Relaxed structures from a DFT study of a free-standing (110) film of 6 cation layers cut from tetragonal (P42/nmc) HfO2; indexed on a 3.6 × 3.6 × 5.2 Å cell, with 3 H2O taken up on each face per 26 Å² cell

They can include metastable forms, forms that only their symmetry keeps from distorting, and reference structures, such as a clean host or a free molecule. Many lattices were held, and may come from another functional. Learned potentials proposed many of the starting structures, and made any amorphous part.

A film (12 H, 12 Hf and 30 O atoms), relaxed in r2SCAN+rVV10:
54
Lattice="5.0421 0 0 0 5.1571 0 0 0 34.9" pbc="T T F"
H 0.404 4.045 7.006
O 0.137 3.388 7.654
H 0.818 3.436 8.366
H 3.655 1.534 9.044
H 4.103 4.062 9.064
H 0.214 0.206 9.921
H 2.287 2.768 9.857
O 0.915 0.893 10.049
O 3.441 1.69 9.97
O 1.582 3.458 9.983
O 4.11 4.258 10.017
Hf 2.487 5.148 11.13
Hf 0.02 2.567 11.17
O 3.865 1.06 12.344
O 1.347 1.523 12.427
O 3.685 3.64 12.377
O 1.156 4.102 12.383
Hf 5.03 0.02 13.665
Hf 2.525 2.599 13.68
O 3.766 1.542 14.915
O 1.274 3.63 14.934
O 3.796 4.123 14.933
O 1.229 1.047 14.957
Hf 0.002 2.577 16.189
Hf 2.512 5.156 16.188
O 3.782 1.04 17.433
O 1.254 1.543 17.468
O 3.779 3.619 17.451
O 1.257 4.121 17.451
Hf 5.034 0.006 18.712
Hf 2.524 2.584 18.714
O 3.808 1.536 19.944
O 1.27 1.041 19.987
O 1.241 3.617 19.969
O 3.763 4.111 19.967
Hf 0.005 2.564 21.236
Hf 2.512 5.142 21.222
O 3.688 1.063 22.474
O 3.879 3.641 22.518
O 1.35 4.102 22.525
O 1.17 1.526 22.558
Hf 5.015 0.02 23.731
Hf 2.547 2.596 23.771
O 1.593 0.897 24.933
O 4.12 1.695 24.85
O 0.925 3.486 24.885
O 3.452 4.286 24.917
H 4.821 2.382 24.979
H 2.747 4.976 25.044
H 0.931 3.682 25.838
H 1.379 1.054 25.858
H 4.212 4.305 26.533
O 4.891 4.352 27.248
H 4.622 3.694 27.894

A film (12 H, 12 Hf and 30 O atoms), relaxed in r2SCAN+rVV10:
54
Lattice="5.0421 0 0 0 5.1571 0 0 0 34.8" pbc="T T F"
H 4.575 1.064 6.999
O 4.847 1.735 7.631
H 4.174 1.7 8.352
H 0.899 1.095 9.043
H 1.355 3.633 9.024
H 2.721 2.395 9.84
O 1.568 3.474 9.949
H 4.796 4.958 9.905
O 0.899 0.907 9.998
O 3.425 1.705 9.969
O 4.094 4.271 10.031
Hf 2.521 0.015 11.113
Hf 4.99 2.596 11.151
O 1.144 4.102 12.325
O 3.854 1.06 12.366
O 1.325 1.521 12.358
O 3.661 3.639 12.406
Hf 5.022 5.141 13.647
Hf 2.488 2.56 13.661
O 1.215 1.036 14.915
O 3.736 1.528 14.917
O 1.245 3.616 14.897
O 3.781 4.111 14.934
Hf 5.011 2.579 16.169
Hf 2.498 5.156 16.169
O 3.75 1.036 17.434
O 1.227 1.538 17.436
O 3.753 3.613 17.439
O 1.227 4.117 17.417
Hf 2.49 2.575 18.694
Hf 5.014 5.15 18.693
O 1.197 3.616 19.929
O 3.725 4.112 19.947
O 1.24 1.043 19.959
O 3.765 1.533 19.952
Hf 2.492 0.003 21.205
Hf 5.011 2.575 21.213
O 3.625 1.065 22.512
O 1.101 1.506 22.529
O 3.831 3.639 22.493
O 1.306 4.099 22.468
Hf 2.449 2.605 23.718
Hf 4.973 5.128 23.742
O 0.846 3.478 24.832
O 1.534 0.9 24.912
O 4.049 1.67 24.861
H 0.146 2.789 24.945
O 3.362 4.252 24.888
H 2.658 4.94 25.022
H 1.362 1.092 25.839
H 3.901 1.716 25.823
H 3.441 3.518 26.508
O 3.438 2.857 27.24
H 4.18 3.101 27.801

A film (12 H, 12 Hf and 30 O atoms), relaxed in r2SCAN+rVV10:
54
Lattice="5.0421 0 0 0 5.1571 0 0 0 35" pbc="T T F"
H 2.944 3.804 7.001
O 2.675 4.439 7.669
H 3.36 4.376 8.377
H 1.159 1.089 9.045
H 1.602 3.727 9.065
H 2.76 2.419 9.918
H 4.833 5.014 9.862
O 0.944 0.935 9.971
O 1.612 3.524 10.016
O 4.128 4.324 9.987
O 3.46 1.732 10.05
Hf 5.033 2.633 11.131
Hf 2.563 0.057 11.172
O 1.367 1.559 12.347
O 3.893 1.098 12.427
O 3.699 3.677 12.385
O 1.185 4.137 12.375
Hf 0.023 0.015 13.681
Hf 2.536 2.595 13.665
O 1.263 1.067 14.923
O 1.293 3.641 14.929
O 3.816 4.136 14.935
O 3.771 1.562 14.955
Hf 2.543 0.027 16.187
Hf 0.016 2.606 16.19
O 3.795 3.639 17.449
O 1.273 4.145 17.442
O 3.793 1.059 17.463
O 1.274 1.563 17.451
Hf 0.02 0.02 18.715
Hf 2.538 2.601 18.712
O 1.245 3.639 19.95
O 1.286 1.068 19.979
O 3.81 1.56 19.975
O 3.772 4.137 19.962
Hf 2.543 0.029 21.222
Hf 0.015 2.603 21.236
O 3.668 1.098 22.53
O 3.869 3.665 22.511
O 1.348 4.129 22.482
O 1.147 1.539 22.556
Hf 5.02 0.005 23.73
Hf 2.49 2.639 23.77
O 0.88 3.514 24.847
O 1.564 0.926 24.936
O 4.091 1.718 24.905
O 3.404 4.301 24.891
H 0.177 2.836 25.01
H 2.678 4.974 25.002
H 3.958 1.494 25.84
H 1.323 1.036 25.862
H 3.99 4.716 26.542
O 4.281 0.198 27.233
H 3.733 0.016 27.999
